Relaxed structures: P6/mmm LaGa2(0001) on I4/mcm KInTe2(100)

4 cells of LaGa2(0001) on 1 of KInTe2(100), with [1-100] along [001]; the film is strained by +0.6% and −1.1% in the plane and +0.3% along its normal. The learned potential PET-MAD placed the film on the substrate, for up to three pairs of terminations. DFT then relaxed up to 6 Å on each side of the interface, with the rest of the substrate held and the rest of the film rigid, and the same atoms of each slab alone.

The interface (24 Ga, 12 In, 12 K, 12 La and 24 Te atoms), relaxed in r2SCAN+rVV10:
84
Lattice="7.3357 0 0 0 8.6211 0 0 0 51.2" pbc="T T F"
Te 7.334 1.601 6.743
Te 3.667 7.028 6.748
In 1.832 0.004 8.181
In 5.503 0.004 8.181
K 1.837 4.316 8.46
K 5.497 4.314 8.461
Te 3.667 1.516 9.723
Te 7.334 7.109 9.723
Te -0.001 2.77 11.114
Te 3.67 5.85 11.114
K 1.834 0 12.616
K 5.502 0 12.616
In 1.834 4.311 12.616
In 5.502 4.311 12.616
Te 3.668 2.788 14.139
Te 0 5.833 14.139
Te 0 1.523 15.404
Te 3.668 7.098 15.404
In 1.834 0 16.927
In 5.502 0 16.927
K 1.834 4.311 16.927
K 5.502 4.311 16.927
Te 3.668 1.523 18.45
Te 0 7.098 18.45
Te 0 2.788 19.715
Te 3.668 5.833 19.715
K 1.834 0 21.237
K 5.502 0 21.237
In 1.834 4.311 21.237
In 5.502 4.311 21.237
Te 3.668 2.788 22.76
Te 0 5.833 22.76
Te 0 1.523 24.025
Te 3.668 7.098 24.025
In 1.834 0 25.548
In 5.502 0 25.548
K 1.834 4.311 25.548
K 5.502 4.311 25.548
Te 3.668 1.581 27.008
Te 0.001 7.041 27.008
Te 0.829 3.236 29.077
Te 4.498 5.386 29.075
K 5.954 0.629 29.348
K 2.287 7.993 29.349
In 2.726 4.194 31.022
In 6.394 4.43 31.022
Te 3.709 1.181 31.771
Te 0.04 7.446 31.772
La 1.139 1.1 33.755
La 4.806 7.528 33.755
La 4.758 3.276 33.868
La 1.09 5.35 33.867
Ga 5.984 1.057 35.766
Ga 2.316 7.57 35.765
Ga 2.337 3.215 35.894
Ga 6.005 5.412 35.892
Ga 7.202 3.219 36.032
Ga 3.535 5.407 36.032
Ga 3.537 1.07 36.197
Ga 7.205 7.557 36.198
La 1.08 1.092 38.228
La 4.769 3.241 38.233
La 1.1 5.387 38.233
La 4.747 7.536 38.229
Ga 3.529 1.082 40.46
Ga 5.982 1.08 40.461
Ga 2.314 3.235 40.461
Ga 7.197 3.237 40.46
Ga 3.529 5.392 40.46
Ga 5.982 5.39 40.461
Ga 2.314 7.545 40.461
Ga 7.197 7.548 40.46
La 1.093 1.081 42.632
La 4.761 3.236 42.632
La 1.093 5.391 42.632
La 4.761 7.547 42.632
Ga 3.528 1.072 44.545
Ga 5.984 1.072 44.543
Ga 2.316 3.227 44.543
Ga 7.196 3.227 44.545
Ga 3.528 5.382 44.545
Ga 5.984 5.382 44.543
Ga 2.316 7.538 44.543
Ga 7.196 7.537 44.545

The slab of I4/mcm KInTe2(100) alone (12 In, 12 K and 24 Te atoms), relaxed in r2SCAN+rVV10:
48
Lattice="7.3357 0 0 0 8.6211 0 0 0 38.4" pbc="T T F"
Te 7.334 1.601 6.865
Te 3.667 7.028 6.87
In 1.832 0.004 8.303
In 5.503 0.004 8.303
K 1.837 4.316 8.582
K 5.497 4.314 8.583
Te 3.667 1.516 9.845
Te 7.334 7.109 9.845
Te -0.001 2.77 11.236
Te 3.67 5.85 11.236
K 1.834 0 12.738
K 5.502 0 12.738
In 1.834 4.311 12.738
In 5.502 4.311 12.738
Te 3.668 2.788 14.261
Te 0 5.833 14.261
Te 0 1.523 15.526
Te 3.668 7.098 15.526
In 1.834 0 17.049
In 5.502 0 17.049
K 1.834 4.311 17.049
K 5.502 4.311 17.049
Te 3.668 1.523 18.571
Te 0 7.098 18.571
Te 0 2.788 19.837
Te 3.668 5.833 19.837
K 1.834 0 21.359
K 5.502 0 21.359
In 1.834 4.311 21.359
In 5.502 4.311 21.359
Te 3.668 2.788 22.882
Te 0 5.833 22.882
Te 0 1.523 24.147
Te 3.668 7.098 24.147
In 1.834 0 25.67
In 5.502 0 25.67
K 1.834 4.311 25.67
K 5.502 4.311 25.67
Te 3.668 1.538 27.171
Te 0.001 7.082 27.171
Te 0.005 2.786 28.535
Te 3.673 5.833 28.535
K 5.506 0.002 29.856
K 1.837 8.618 29.855
In 1.841 4.307 30.085
In 5.506 4.309 30.087
Te 3.673 2.74 31.533
Te 0.006 5.873 31.531

The strained slab of P6/mmm LaGa2(0001) alone (24 Ga and 12 La atoms), relaxed in r2SCAN+rVV10:
36
Lattice="7.3357 0 0 0 8.6211 0 0 0 24" pbc="T T F"
La 1.093 1.086 6.625
La 4.762 3.24 6.624
La 1.092 5.392 6.625
La 4.763 7.55 6.625
Ga 2.324 7.55 8.649
Ga 3.529 1.083 8.68
Ga 5.991 1.083 8.652
Ga 2.325 3.239 8.652
Ga 7.197 3.239 8.674
Ga 3.529 5.394 8.675
Ga 5.992 5.394 8.653
Ga 7.198 7.549 8.676
La 1.095 1.084 10.96
La 4.764 3.239 10.96
La 1.095 5.394 10.96
La 4.763 7.549 10.96
Ga 3.534 1.084 13.17
Ga 5.987 1.082 13.172
Ga 2.319 3.238 13.172
Ga 7.202 3.24 13.17
Ga 3.534 5.395 13.17
Ga 5.987 5.393 13.172
Ga 2.319 7.548 13.172
Ga 7.202 7.55 13.17
La 1.099 1.083 15.343
La 4.766 3.239 15.343
La 1.099 5.394 15.343
La 4.766 7.549 15.343
Ga 3.533 1.074 17.255
Ga 5.989 1.075 17.253
Ga 2.322 3.23 17.253
Ga 7.201 3.23 17.255
Ga 3.533 5.385 17.255
Ga 5.989 5.385 17.253
Ga 2.322 7.54 17.253
Ga 7.201 7.54 17.255

The interface (24 Ga, 12 In, 12 K, 12 La and 24 Te atoms), relaxed in r2SCAN+rVV10:
84
Lattice="7.3357 0 0 0 8.6211 0 0 0 51.2" pbc="T T F"
Te 7.334 1.601 6.817
Te 3.667 7.028 6.823
In 1.832 0.004 8.255
In 5.503 0.004 8.255
K 1.837 4.316 8.534
K 5.497 4.314 8.535
Te 3.667 1.516 9.797
Te 7.334 7.109 9.798
Te -0.001 2.77 11.188
Te 3.67 5.85 11.189
K 1.834 0 12.691
K 5.502 0 12.691
In 1.834 4.311 12.691
In 5.502 4.311 12.691
Te 3.668 2.788 14.213
Te 0 5.833 14.213
Te 0 1.523 15.478
Te 3.668 7.098 15.478
In 1.834 0 17.001
In 5.502 0 17.001
K 1.834 4.311 17.001
K 5.502 4.311 17.001
Te 3.668 1.523 18.524
Te 0 7.098 18.524
Te 0 2.788 19.789
Te 3.668 5.833 19.789
K 1.834 0 21.312
K 5.502 0 21.312
In 1.834 4.311 21.312
In 5.502 4.311 21.312
Te 3.668 2.788 22.834
Te 0 5.833 22.834
Te 0 1.523 24.099
Te 3.668 7.098 24.099
In 1.834 0 25.622
In 5.502 0 25.622
K 1.834 4.311 25.622
K 5.502 4.311 25.622
Te 3.668 1.528 27.15
Te 0 7.089 27.148
Te 7.329 2.657 28.316
Te 3.66 5.953 28.319
In 1.846 4.281 29.748
In 5.514 4.326 29.745
K 1.835 0.005 29.949
K 5.504 8.602 29.945
Te 3.697 2.689 31.283
Te 0.027 5.913 31.287
Ga 1.309 1.031 33.801
Ga 6.208 1.032 33.779
Ga 2.509 3.195 33.812
Ga 5.012 3.186 33.83
Ga 1.344 5.401 33.835
Ga 6.177 5.392 33.811
Ga 2.54 7.555 33.784
Ga 4.977 7.556 33.803
La 3.759 1.07 35.833
La 0.098 3.211 35.786
La 3.767 5.377 35.784
La 0.091 7.518 35.833
Ga 1.318 1.06 38.07
Ga 6.201 1.062 38.068
Ga 2.533 3.217 38.068
Ga 4.986 3.215 38.07
Ga 1.318 5.37 38.07
Ga 6.201 5.372 38.068
Ga 2.533 7.528 38.068
Ga 4.986 7.526 38.07
La 3.766 1.062 40.223
La 0.098 3.217 40.223
La 3.766 5.372 40.223
La 0.098 7.527 40.223
Ga 6.202 1.057 42.533
Ga 2.534 3.212 42.533
Ga 6.202 5.368 42.533
Ga 2.534 7.523 42.533
Ga 1.319 1.057 42.575
Ga 4.987 3.212 42.575
Ga 1.319 5.367 42.575
Ga 4.987 7.523 42.575
La 3.76 1.062 44.486
La 0.093 3.218 44.486
La 3.76 5.373 44.486
La 0.093 7.528 44.486

The strained slab of P6/mmm LaGa2(0001) alone (24 Ga and 12 La atoms), relaxed in r2SCAN+rVV10:
36
Lattice="7.3357 0 0 0 8.6211 0 0 0 24" pbc="T T F"
Ga 1.323 1.053 6.609
Ga 6.189 1.053 6.609
Ga 2.521 3.208 6.609
Ga 4.991 3.208 6.608
Ga 1.323 5.364 6.609
Ga 6.189 5.363 6.609
Ga 2.521 7.519 6.609
Ga 4.991 7.519 6.609
La 3.756 1.053 8.529
La 0.088 3.208 8.529
La 3.756 5.364 8.529
La 0.088 7.519 8.529
Ga 1.314 1.052 10.853
Ga 6.197 1.054 10.852
Ga 2.529 3.209 10.852
Ga 4.982 3.207 10.853
Ga 1.314 5.362 10.853
Ga 6.197 5.364 10.852
Ga 2.529 7.52 10.852
Ga 4.982 7.518 10.853
La 3.761 1.054 13.006
La 0.093 3.209 13.006
La 3.761 5.364 13.006
La 0.093 7.52 13.006
Ga 6.197 1.049 15.317
Ga 2.529 3.204 15.317
Ga 6.197 5.36 15.317
Ga 2.529 7.515 15.317
Ga 1.314 1.049 15.359
Ga 4.982 3.204 15.359
Ga 1.314 5.36 15.359
Ga 4.982 7.515 15.359
La 3.756 1.054 17.27
La 0.088 3.21 17.27
La 3.756 5.365 17.27
La 0.088 7.52 17.27
